Relaxed structures from a DFT study of Li on In's site in In2O3 (Ia-3)

They can include metastable forms and reference structures, such as a clean host or a free molecule. Learned potentials proposed many of the starting structures, and made any amorphous part.

A periodic cell (In63LiO96, charge -2), relaxed in HSE06:
160
Lattice="0 -10.157 -10.157 0 -10.157 10.157 -10.157 0 10.157" pbc="T T T"
In -2.179 -10.173 -7.63
O -0.975 -11.59 -6.42
O -1.422 -8.816 -6.048
In -2.539 -12.348 -5.078
In 0 -5.076 -5.072
O -1.421 -13.893 -4.106
O -3.657 -8.816 -4.108
O -4.103 -11.59 -3.737
O -1.34 -11.124 -3.653
O -0.974 -6.502 -3.733
In -0.003 -12.694 -2.886
In -2.194 -15.234 -2.536
In -2.9 -10.173 -2.527
In -2.191 -5.081 -2.532
In -5.139 -12.682 -2.157
In -0.001 -7.616 -2.186
O -6.339 -11.06 -1.511
O -3.715 -14.267 -1.422
O -1.344 -9.191 -1.421
O -0.956 -13.813 -1.343
O -4.106 -8.731 -1.344
O -0.986 -3.67 -1.349
O -1.414 -16.577 -0.97
O -3.631 -11.504 -0.964
O -1.417 -6.424 -0.961
In -2.544 -13.047 -0.006
Li -7.616 -12.529 0.002
In -10.106 -10.196 0.004
In -5.13 -10.196 -0.004
In -0.006 -10.158 0.001
In -2.55 -7.968 -0.004
In -5.081 -5.078 0.002
In -2.535 -2.89 0.006
O -3.662 -16.581 0.961
O -1.414 -11.508 0.971
O -6.5 -8.781 0.97
O -3.664 -6.42 0.97
O -1.448 -1.347 0.964
O -0.973 -18.888 1.344
O -4.092 -13.827 1.35
O -0.973 -8.745 1.346
O -4.123 -3.656 1.343
O -1.337 -14.269 1.421
O -5.981 -11.513 1.409
O -3.729 -9.18 1.415
O -6.425 -6.035 1.419
O -1.364 -4.11 1.422
O -8.895 -11.062 1.51
In -0.001 -12.695 2.193
In -5.083 -7.632 2.19
In -2.888 -15.238 2.532
In -7.283 -10.2 2.498
In -2.202 -10.155 2.536
In -2.885 -5.077 2.537
In -5.087 -12.679 2.868
In -10.151 -7.63 2.884
In -5.076 -2.537 2.886
O -6.424 -4.107 3.648
O -4.105 -16.658 3.733
O -1.344 -16.206 3.659
O -6.419 -14.269 3.658
O -0.966 -11.574 3.725
O -3.718 -11.119 3.681
O -8.799 -9.169 3.684
O -6.048 -8.741 3.735
O -4.112 -6.498 3.732
O -1.346 -6.051 3.66
O -3.738 -0.967 3.653
O -9.19 -13.804 3.764
O -3.659 -13.887 4.106
O -6.501 -11.505 4.149
O -1.417 -8.809 4.108
O -8.737 -6.415 4.111
O -3.658 -3.736 4.107
In -2.539 -17.434 5.079
In -10.152 -15.232 5.075
In -5.079 -15.233 5.072
In -7.618 -13.045 5.078
In -2.539 -12.348 5.079
In -10.152 -10.165 5.066
In -5.086 -10.158 5.076
In -7.613 -7.963 5.077
In -2.539 -7.272 5.079
In -5.083 -5.076 5.082
In -7.618 -2.888 5.079
In -5.084 -0.008 5.091
O -6.499 -16.572 6.046
O -3.662 -8.809 6.049
O -1.42 -13.887 6.051
O -8.739 -11.502 6.06
O -6.501 -6.418 6.055
O -6.046 -13.818 6.429
O -4.113 -11.574 6.432
O -9.192 -8.737 6.431
O -0.966 -6.498 6.425
O -6.046 -3.647 6.393
O -6.437 -19.326 6.473
O -3.734 -16.207 6.498
O -8.811 -14.264 6.51
O -1.361 -11.119 6.475
O -6.425 -9.186 6.506
O -3.732 -6.052 6.496
O -8.817 -4.112 6.499
In -5.085 -17.788 7.273
In -5.083 -7.618 7.276
In -7.269 -15.235 7.617
In -7.969 -10.154 7.617
In -2.876 -10.155 7.621
In -7.265 -5.047 7.651
In -10.152 -17.789 7.967
In -5.078 -12.695 7.964
O -8.81 -16.191 8.738
O -3.742 -14.269 8.736
O -6.427 -11.125 8.735
O -1.35 -9.18 8.742
O -8.815 -6.061 8.729
O -9.256 -1.355 8.747
O -6.046 -16.647 8.807
O -9.188 -11.58 8.817
O -4.106 -8.745 8.811
O -6.051 -6.54 8.821
O -8.735 -18.938 9.187
O -6.501 -13.886 9.188
O -3.664 -11.508 9.185
O -8.737 -8.824 9.192
O -6.481 -3.764 9.166
In -5.108 -5.052 10.148
In -7.618 -17.425 10.157
In -10.155 -15.235 10.155
In -7.618 -12.346 10.157
In -5.073 -10.158 10.156
In -2.528 -7.968 10.161
In -7.618 -7.278 10.157
In -10.128 -5.053 10.166
O -8.734 -13.886 11.126
O -6.498 -8.824 11.122
O -8.755 -3.765 11.149
O -9.19 -16.648 11.507
O -6.047 -11.58 11.496
O -9.185 -6.54 11.492
O -8.809 -11.125 11.579
O -3.735 -9.191 11.579
O -6.421 -6.062 11.584
In -5.077 -7.616 12.343
In -10.097 -2.525 12.314
In -7.966 -15.235 12.697
In -7.267 -10.154 12.697
In -7.97 -5.047 12.664
In -10.152 -7.618 13.038
O -8.81 -9.186 13.808
O -9.19 -13.818 13.886
O -6.043 -8.736 13.884
O -6.496 -11.502 14.254
O -8.734 -6.417 14.259
In -10.15 -10.158 15.238
In -7.623 -7.963 15.237
O -8.735 -11.506 16.164
O -9.187 -8.741 16.579
In -10.149 -12.679 17.446
In -7.953 -10.2 17.816

A periodic cell (In63LiO96, charge -1, net moment 1 μB), relaxed in HSE06:
160
Lattice="0 -10.157 -10.157 0 -10.157 10.157 -10.157 0 10.157" pbc="T T T"
In -2.195 -10.171 -7.628
In 0 -7.632 -7.289
O -0.982 -11.596 -6.43
O -1.409 -8.821 -6.062
In -2.551 -12.354 -5.068
In 0 -5.083 -5.073
O -1.419 -13.894 -4.107
O -3.652 -8.819 -4.114
O -4.105 -11.587 -3.735
O -1.341 -11.126 -3.661
O -0.971 -6.509 -3.74
In -0.002 -12.696 -2.885
In -2.194 -15.232 -2.536
In -2.896 -10.17 -2.529
In -2.192 -5.085 -2.537
In -5.125 -12.692 -2.167
In 0 -7.616 -2.193
O -6.357 -11.096 -1.487
O -3.712 -14.266 -1.421
O -1.34 -9.19 -1.426
O -0.955 -13.812 -1.342
O -4.107 -8.737 -1.344
O -0.987 -3.662 -1.347
O -1.415 -16.577 -0.967
O -3.634 -11.504 -0.964
O -1.413 -6.421 -0.968
Li -7.545 -12.594 -0.153
In -2.539 -13.043 -0.003
In -5.125 -10.203 -0.01
In -0.003 -10.156 0
In -2.545 -7.969 -0.009
In -2.55 -2.898 -0.004
O -3.667 -16.577 0.965
O -1.412 -11.503 0.976
O -6.49 -8.784 0.977
O -3.662 -6.421 0.963
O -1.417 -1.365 0.968
O -0.967 -18.918 1.325
O -4.097 -13.818 1.347
O -0.966 -8.734 1.344
O -4.124 -3.659 1.343
O -1.339 -14.266 1.423
O -6.03 -11.521 1.409
O -3.731 -9.187 1.415
O -6.426 -6.041 1.42
O -1.384 -4.138 1.41
O -8.93 -10.991 1.639
In -5.066 -7.616 2.18
In -0.045 -2.617 2.204
In -2.887 -15.234 2.534
In -2.195 -10.152 2.539
In -2.899 -5.089 2.542
In -7.15 -10.149 2.564
In -5.082 -12.685 2.869
In -5.084 -2.54 2.885
O -8.802 -9.23 3.61
O -6.426 -4.111 3.648
O -4.106 -16.656 3.732
O -1.344 -16.214 3.653
O -6.424 -14.256 3.661
O -0.959 -11.574 3.734
O -3.717 -11.12 3.679
O -4.109 -6.5 3.733
O -1.345 -6.046 3.661
O -3.739 -0.971 3.654
O -9.196 -13.812 3.771
O -6.024 -8.713 3.761
O -3.657 -13.888 4.107
O -1.414 -8.808 4.111
O -8.741 -6.448 4.103
O -3.659 -3.736 4.104
O -6.476 -11.499 4.169
In -2.538 -17.437 5.074
In -10.147 -15.244 5.087
In -5.078 -15.234 5.074
In -7.612 -13.045 5.087
In -2.528 -12.355 5.079
In -10.154 -10.174 5.065
In -5.061 -10.161 5.102
In -7.611 -7.962 5.083
In -2.535 -7.272 5.079
In -5.082 -5.076 5.081
In -7.619 -2.888 5.083
In -5.087 -0.007 5.091
O -6.497 -16.573 6.048
O -1.415 -13.893 6.055
O -8.739 -11.503 6.051
O -3.655 -8.809 6.055
O -6.5 -6.42 6.053
O -6.044 -13.818 6.429
O -4.101 -11.585 6.438
O -9.186 -8.738 6.402
O -0.966 -6.498 6.427
O -6.043 -3.649 6.39
O -6.432 -19.33 6.485
O -3.732 -16.21 6.496
O -8.808 -14.265 6.513
O -1.35 -11.126 6.493
O -6.423 -9.187 6.505
O -3.731 -6.053 6.495
O -8.816 -4.116 6.5
In -5.08 -17.787 7.273
In -5.08 -7.617 7.277
In -7.267 -15.238 7.619
In -7.965 -10.157 7.615
In -2.887 -10.162 7.616
In -7.26 -5.059 7.637
In -10.145 -17.772 7.962
In -5.08 -12.699 7.968
O -8.809 -16.198 8.74
O -3.743 -14.272 8.733
O -6.423 -11.127 8.734
O -1.369 -9.161 8.715
O -8.813 -6.054 8.729
O -6.05 -16.656 8.811
O -9.185 -11.576 8.813
O -4.111 -8.747 8.813
O -6.05 -6.543 8.821
O -9.232 -1.376 8.813
O -8.751 -18.954 9.206
O -6.503 -13.888 9.189
O -3.659 -11.504 9.195
O -8.737 -8.817 9.178
O -6.475 -3.782 9.151
In -0.04 -10.18 10.083
In -5.101 -5.057 10.145
In -10.121 -5.041 10.148
In -7.621 -17.429 10.161
In -10.155 -15.23 10.156
In -5.086 -15.236 10.156
In -7.619 -12.347 10.158
In -5.081 -10.155 10.158
In -2.548 -7.954 10.154
In -7.618 -7.273 10.155
O -8.734 -13.887 11.129
O -6.503 -8.816 11.128
O -8.776 -3.674 11.157
O -9.193 -16.651 11.504
O -6.049 -11.576 11.498
O -9.183 -6.496 11.491
O -8.809 -11.124 11.577
O -3.733 -9.185 11.577
O -6.426 -6.047 11.582
In -5.086 -7.61 12.348
In -10.156 -12.695 12.354
In -7.966 -15.238 12.697
In -7.271 -10.153 12.7
In -7.967 -5.028 12.66
In -10.148 -7.609 13.037
O -8.812 -9.184 13.815
O -9.189 -13.829 13.89
O -6.045 -8.738 13.888
O -6.502 -11.503 14.259
O -8.729 -6.416 14.255
In -10.148 -10.156 15.248
In -7.621 -7.962 15.24
O -8.732 -11.508 16.2
O -9.18 -8.743 16.592
In -10.141 -12.683 17.457
In -7.944 -10.198 17.827

A periodic cell (In63LiO96, charge +1, net moment 1 μB), relaxed in HSE06:
160
Lattice="0 -10.157 -10.157 0 -10.157 10.157 -10.157 0 10.157" pbc="T T T"
In -2.193 -10.149 -7.622
In -0.016 -7.614 -7.27
O -0.963 -11.569 -6.425
O -1.425 -8.817 -6.027
In -2.489 -12.377 -5.102
O -1.405 -13.91 -4.099
O -3.698 -8.825 -4.095
O -4.009 -11.622 -3.76
O -1.303 -11.134 -3.659
O -0.967 -6.493 -3.729
O -6.207 -9.676 -3.077
In -2.171 -15.259 -2.528
In -2.836 -10.16 -2.541
In -2.195 -5.074 -2.537
In -5.011 -12.698 -2.262
O -6.19 -10.654 -1.976
O -3.725 -14.268 -1.425
O -1.301 -9.187 -1.429
O -0.967 -13.81 -1.345
O -4.007 -8.701 -1.322
O -0.977 -3.651 -1.323
O -1.416 -16.586 -0.97
O -3.685 -11.497 -0.983
O -1.405 -6.417 -0.977
In -5.071 -15.211 0
In -0.006 -15.237 0
In -2.534 -13.036 -0.007
In -7.723 -12.376 0.006
In -5.048 -10.092 -0.039
In -2.498 -7.943 0.017
In -5.082 -5.078 0.006
In -0.012 -5.085 0.002
In -2.551 -2.875 0.004
O -6.484 -8.814 0.948
O -3.67 -16.572 0.985
O -1.422 -11.496 0.955
O -3.65 -6.417 0.975
O -1.42 -1.34 0.96
O -6.084 -11.565 1.171
O -4.12 -13.798 1.334
O -0.967 -8.743 1.334
O -4.11 -3.656 1.337
O -0.997 -18.892 1.355
O -1.355 -14.256 1.424
O -8.838 -11.138 1.431
O -3.731 -9.179 1.421
O -6.43 -6.062 1.415
O -1.349 -4.107 1.424
In -0.008 -12.691 2.199
In -5.077 -7.615 2.189
In -0.022 -2.542 2.2
In -2.888 -15.238 2.54
In -2.21 -10.173 2.519
In -7.286 -10.142 2.497
In -2.883 -5.082 2.535
In -5.095 -12.695 2.843
In -0.031 -7.596 2.852
In -5.056 -2.542 2.875
O -3.755 -11.145 3.634
O -8.814 -9.177 3.644
O -6.395 -4.143 3.623
O -4.128 -16.683 3.746
O -1.361 -16.204 3.672
O -6.42 -14.285 3.661
O -9.189 -13.81 3.729
O -0.991 -11.566 3.739
O -6.056 -8.742 3.718
O -4.104 -6.513 3.735
O -1.347 -6.044 3.661
O -3.726 -0.981 3.651
O -6.504 -11.516 4.026
O -3.669 -13.908 4.1
O -1.473 -8.792 4.074
O -8.745 -6.411 4.122
O -3.643 -3.745 4.1
In -7.552 -2.981 5.029
In -2.541 -17.441 5.089
In -5.081 -15.27 5.079
In -0.01 -15.225 5.085
In -7.611 -13.051 5.063
In -2.55 -12.366 5.074
In -10.135 -10.157 5.077
In -5.083 -10.159 5.056
In -0.097 -10.061 5.085
In -7.616 -7.959 5.07
In -2.547 -7.269 5.09
In -5.052 -5.106 5.067
In -0.004 -5.077 5.081
In -5.047 -0.075 5.12
O -8.702 -11.507 6.042
O -6.49 -16.758 6.097
O -1.411 -13.879 6.068
O -3.665 -8.822 6.052
O -6.499 -6.419 6.053
O -6.047 -13.88 6.42
O -4.127 -11.592 6.409
O -9.171 -8.737 6.421
O -0.944 -6.538 6.421
O -6.015 -3.679 6.397
O -3.733 -16.216 6.503
O -8.795 -14.278 6.487
O -1.347 -11.126 6.51
O -6.416 -9.19 6.485
O -3.723 -6.057 6.509
O -8.801 -4.046 6.501
In -5.029 -17.783 7.346
In -10.131 -12.704 7.276
In -0.015 -12.673 7.34
In -5.086 -7.615 7.278
In -7.272 -15.259 7.629
In -7.947 -10.157 7.616
In -2.914 -10.159 7.626
In -7.268 -5.052 7.613
In -10.123 -17.818 7.964
In -5.085 -12.707 7.962
In -10.132 -7.612 7.956
O -8.813 -16.187 8.735
O -3.734 -14.267 8.735
O -1.38 -9.195 8.73
O -8.8 -6.023 8.729
O -6.04 -16.657 8.829
O -9.172 -11.575 8.812
O -6.419 -11.124 8.751
O -4.145 -8.725 8.833
O -6.05 -6.438 8.816
O -9.097 -1.41 8.779
O -6.478 -3.569 9.126
O -6.498 -13.889 9.186
O -3.677 -11.499 9.189
O -8.701 -8.8 9.189
O -8.814 -18.912 9.268
In -7.645 -17.434 10.16
In -7.617 -12.356 10.165
In -10.135 -10.155 10.153
In -5.092 -10.154 10.181
In -2.548 -7.956 10.162
In -7.609 -7.261 10.167
O -8.743 -13.888 11.132
O -8.751 -3.761 11.131
O -6.513 -8.798 11.213
O -9.206 -16.64 11.518
O -6.062 -11.569 11.529
O -9.189 -6.499 11.491
O -8.816 -11.132 11.587
O -3.76 -9.179 11.602
O -6.421 -6.03 11.573
In -5.095 -7.628 12.39
In -7.973 -15.25 12.681
In -7.296 -10.177 12.741
In -7.969 -5.074 12.693
O -8.867 -9.17 13.781
O -9.182 -13.815 13.894
O -6.097 -8.778 14.061
O -8.752 -6.398 14.247
O -6.489 -11.529 14.304
In -7.734 -7.948 15.213
O -8.869 -11.592 15.954
O -9.11 -8.804 16.566
Li -8.094 -9.942 18.038
In -10.153 -10.149 20.285

A periodic cell (In63LiO96), relaxed in HSE06:
160
Lattice="0 -10.157 -10.157 0 -10.157 10.157 -10.157 0 10.157" pbc="T T T"
In -2.193 -10.151 -7.626
In -0.012 -7.616 -7.275
O -0.964 -11.571 -6.422
O -1.425 -8.82 -6.03
In -2.494 -12.373 -5.106
O -1.406 -13.9 -4.105
O -3.692 -8.821 -4.095
O -4.005 -11.619 -3.763
O -1.303 -11.128 -3.656
O -0.971 -6.508 -3.73
O -6.186 -9.667 -3.089
In -2.179 -15.257 -2.533
In -2.839 -10.158 -2.541
In -2.179 -5.059 -2.548
In -5.028 -12.692 -2.271
O -6.185 -10.649 -1.992
O -3.729 -14.262 -1.429
O -0.971 -13.808 -1.351
O -1.303 -9.188 -1.425
O -0.96 -3.644 -1.351
O -4.005 -8.697 -1.318
O -1.416 -16.582 -0.971
O -3.692 -11.495 -0.987
O -1.406 -6.416 -0.976
In -5.076 -15.208 -0.004
In -0.004 -15.238 -0.004
In -2.538 -13.033 -0.013
In -7.724 -12.376 0.019
In -5.051 -10.088 -0.041
In -2.494 -7.944 0.025
In -5.079 -5.075 0.009
In -0.009 -5.079 -0.008
In -2.535 -2.875 -0.012
O -1.425 -11.496 0.949
O -3.671 -16.571 0.98
O -6.48 -8.81 0.954
O -3.649 -6.416 0.976
O -1.421 -1.34 0.964
O -6.079 -11.561 1.175
O -4.122 -13.797 1.332
O -0.964 -8.745 1.34
O -4.109 -3.652 1.338
O -0.995 -18.894 1.355
O -1.362 -14.261 1.411
O -3.725 -9.179 1.428
O -6.429 -6.056 1.421
O -1.349 -4.108 1.418
O -8.836 -11.141 1.46
In -0.012 -12.7 2.194
In -5.076 -7.612 2.193
In -0.023 -2.542 2.201
In -2.887 -15.237 2.538
In -2.193 -10.165 2.545
In -7.283 -10.142 2.502
In -2.885 -5.08 2.538
In -5.091 -12.692 2.846
In -0.023 -7.617 2.874
In -5.076 -2.547 2.882
O -3.757 -11.14 3.636
O -3.725 -0.98 3.647
O -4.122 -16.676 3.744
O -1.362 -16.212 3.664
O -6.422 -14.286 3.659
O -9.195 -13.811 3.734
O -0.995 -11.579 3.721
O -8.814 -9.183 3.65
O -6.057 -8.745 3.719
O -4.109 -6.507 3.738
O -1.349 -6.051 3.658
O -6.43 -4.103 3.655
O -6.505 -11.519 4.028
O -3.671 -13.902 4.096
O -1.421 -8.819 4.112
O -8.744 -6.43 4.114
O -3.649 -3.743 4.1
In -2.538 -17.44 5.088
In -5.076 -15.265 5.08
In -0.005 -15.235 5.08
In -7.614 -13.054 5.062
In -2.541 -12.36 5.077
In -10.138 -10.156 5.077
In -5.086 -10.162 5.059
In -7.618 -7.961 5.071
In -2.535 -7.284 5.087
In -5.079 -5.085 5.066
In -0.009 -5.08 5.083
In -7.649 -2.875 5.077
In -5.051 -0.072 5.116
O -1.416 -13.891 6.047
O -8.703 -11.508 6.039
O -3.674 -8.817 6.047
O -6.493 -6.429 6.05
O -6.479 -16.744 6.095
O -6.049 -13.878 6.419
O -4.145 -11.592 6.407
O -9.173 -8.74 6.426
O -0.96 -6.515 6.427
O -6.037 -3.661 6.4
O -3.729 -16.211 6.504
O -8.796 -14.278 6.487
O -1.381 -11.126 6.502
O -6.42 -9.192 6.485
O -3.73 -6.049 6.499
O -8.808 -4.138 6.499
In -5.028 -17.781 7.347
In -10.134 -12.704 7.272
In -5.082 -7.61 7.271
In -7.269 -15.259 7.629
In -7.95 -10.158 7.616
In -2.907 -10.158 7.616
In -7.269 -5.057 7.604
In -10.112 -17.82 7.955
In -5.082 -12.706 7.962
In -10.134 -7.612 7.961
O -8.809 -16.178 8.734
O -3.73 -14.267 8.734
O -6.42 -11.124 8.748
O -1.381 -9.19 8.731
O -8.796 -6.038 8.745
O -6.037 -16.656 8.832
O -9.173 -11.576 8.807
O -4.145 -8.724 8.826
O -6.049 -6.438 8.813
O -9.126 -1.438 8.846
O -6.479 -3.572 9.137
O -6.493 -13.887 9.183
O -3.674 -11.499 9.186
O -8.703 -8.808 9.193
O -8.818 -18.912 9.265
In -7.649 -17.441 10.156
In -7.618 -12.355 10.161
In -10.138 -10.16 10.156
In -5.086 -10.154 10.174
In -2.541 -7.956 10.156
In -7.614 -7.262 10.171
O -8.744 -13.886 11.119
O -8.75 -3.767 11.142
O -6.505 -8.797 11.205
O -9.202 -16.635 11.518
O -6.057 -11.571 11.514
O -9.195 -6.505 11.499
O -8.814 -11.134 11.582
O -3.757 -9.177 11.597
O -6.422 -6.03 11.573
In -5.091 -7.624 12.387
In -7.971 -15.237 12.695
In -7.283 -10.174 12.731
In -7.974 -5.08 12.695
O -8.836 -9.175 13.772
O -9.202 -13.838 13.872
O -6.079 -8.755 14.058
O -8.75 -6.392 14.248
O -6.48 -11.506 14.279
In -7.724 -7.94 15.213
In -10.139 -10.165 15.269
O -8.818 -11.562 16.125
O -9.125 -8.721 16.544
In -10.112 -12.654 17.435
Li -8.156 -10.157 17.773
In -10.139 -10.152 20.278

A periodic cell (In63LiO96, charge -1, net moment 1 μB), relaxed in HSE06:
160
Lattice="0 -10.157 -10.157 0 -10.157 10.157 -10.157 0 10.157" pbc="T T T"
In -2.194 -10.151 -7.626
In -0.012 -7.616 -7.276
O -0.964 -11.571 -6.421
O -1.426 -8.821 -6.031
In -2.495 -12.373 -5.106
O -1.407 -13.9 -4.104
O -3.692 -8.821 -4.094
O -4.006 -11.618 -3.763
O -1.303 -11.128 -3.655
O -0.972 -6.507 -3.731
O -6.189 -9.666 -3.089
In -2.18 -15.257 -2.533
In -2.839 -10.157 -2.54
In -2.18 -5.058 -2.548
In -5.029 -12.691 -2.27
O -6.19 -10.65 -1.991
O -3.73 -14.261 -1.43
O -1.303 -9.187 -1.425
O -0.961 -3.643 -1.351
O -0.972 -13.807 -1.349
O -4.006 -8.696 -1.317
O -1.415 -16.581 -0.971
O -3.692 -11.493 -0.987
O -1.407 -6.415 -0.977
In -5.076 -15.207 -0.004
In -0.004 -15.237 -0.004
In -2.539 -13.031 -0.012
In -7.723 -12.375 0.018
In -5.053 -10.088 -0.04
In -2.495 -7.942 0.025
In -5.08 -5.074 0.01
In -0.009 -5.078 -0.007
In -2.535 -2.874 -0.011
O -3.669 -16.57 0.981
O -1.426 -11.494 0.95
O -6.481 -8.809 0.954
O -3.648 -6.414 0.977
O -1.422 -1.338 0.965
O -6.079 -11.56 1.176
O -4.12 -13.796 1.331
O -0.964 -8.744 1.34
O -4.108 -3.652 1.338
O -0.993 -18.893 1.354
O -1.359 -14.26 1.413
O -3.726 -9.178 1.429
O -6.428 -6.055 1.422
O -1.349 -4.107 1.419
O -8.837 -11.139 1.46
In -0.012 -12.699 2.196
In -5.076 -7.611 2.194
In -0.022 -2.541 2.202
In -2.885 -15.236 2.538
In -2.194 -10.164 2.545
In -7.284 -10.141 2.503
In -2.884 -5.079 2.538
In -5.091 -12.691 2.844
In -0.022 -7.616 2.874
In -5.076 -2.546 2.882
O -3.757 -11.138 3.636
O -8.815 -9.18 3.649
O -3.726 -0.98 3.648
O -4.12 -16.675 3.746
O -1.359 -16.212 3.663
O -6.42 -14.283 3.659
O -9.194 -13.81 3.735
O -0.993 -11.578 3.722
O -6.057 -8.742 3.72
O -4.108 -6.506 3.739
O -1.349 -6.051 3.658
O -6.428 -4.102 3.654
O -6.506 -11.516 4.029
O -3.669 -13.901 4.096
O -1.422 -8.819 4.112
O -8.743 -6.428 4.113
O -3.648 -3.744 4.1
In -2.539 -17.44 5.089
In -5.076 -15.264 5.081
In -0.004 -15.234 5.08
In -7.613 -13.052 5.063
In -2.541 -12.359 5.077
In -10.138 -10.155 5.077
In -5.086 -10.161 5.06
In -7.617 -7.959 5.071
In -2.535 -7.284 5.087
In -5.079 -5.084 5.067
In -0.009 -5.079 5.084
In -7.649 -2.874 5.077
In -5.053 -0.07 5.117
O -1.415 -13.89 6.047
O -8.703 -11.506 6.041
O -3.673 -8.817 6.047
O -6.48 -16.741 6.097
O -6.495 -6.426 6.05
O -6.049 -13.875 6.419
O -4.142 -11.592 6.406
O -9.173 -8.738 6.424
O -0.96 -6.515 6.427
O -6.037 -3.658 6.399
O -3.73 -16.211 6.507
O -8.797 -14.277 6.489
O -1.379 -11.125 6.503
O -6.419 -9.19 6.487
O -3.731 -6.049 6.499
O -8.809 -4.137 6.499
In -5.029 -17.781 7.347
In -10.135 -12.704 7.273
In -5.082 -7.609 7.273
In -7.27 -15.259 7.628
In -7.949 -10.157 7.617
In -2.906 -10.157 7.617
In -7.27 -5.056 7.605
In -10.112 -17.819 7.955
In -5.082 -12.705 7.961
In -10.135 -7.611 7.96
O -8.809 -16.178 8.734
O -3.731 -14.266 8.734
O -6.419 -11.124 8.747
O -1.379 -9.189 8.73
O -8.797 -6.038 8.744
O -6.037 -16.656 8.835
O -9.174 -11.577 8.809
O -4.142 -8.723 8.827
O -6.049 -6.44 8.814
O -9.127 -1.437 8.845
O -6.48 -3.573 9.136
O -6.495 -13.889 9.183
O -3.673 -11.497 9.186
O -8.703 -8.809 9.193
O -8.816 -18.912 9.264
In -7.649 -17.441 10.156
In -7.617 -12.356 10.162
In -10.138 -10.159 10.157
In -5.086 -10.153 10.174
In -2.541 -7.955 10.157
In -7.613 -7.263 10.171
O -8.743 -13.887 11.12
O -8.749 -3.766 11.141
O -6.506 -8.799 11.204
O -9.2 -16.636 11.517
O -6.057 -11.572 11.513
O -9.194 -6.505 11.498
O -8.815 -11.134 11.584
O -3.757 -9.176 11.598
O -6.42 -6.031 11.574
In -5.091 -7.624 12.389
In -7.97 -15.236 12.695
In -7.284 -10.173 12.731
In -7.971 -5.079 12.695
O -8.837 -9.175 13.773
O -9.201 -13.836 13.873
O -6.079 -8.754 14.058
O -8.75 -6.392 14.249
O -6.481 -11.505 14.279
In -7.723 -7.939 15.215
In -10.139 -10.164 15.269
O -8.816 -11.56 16.126
O -9.127 -8.721 16.545
In -10.112 -12.652 17.435
Li -8.157 -10.157 17.774
In -10.139 -10.151 20.278
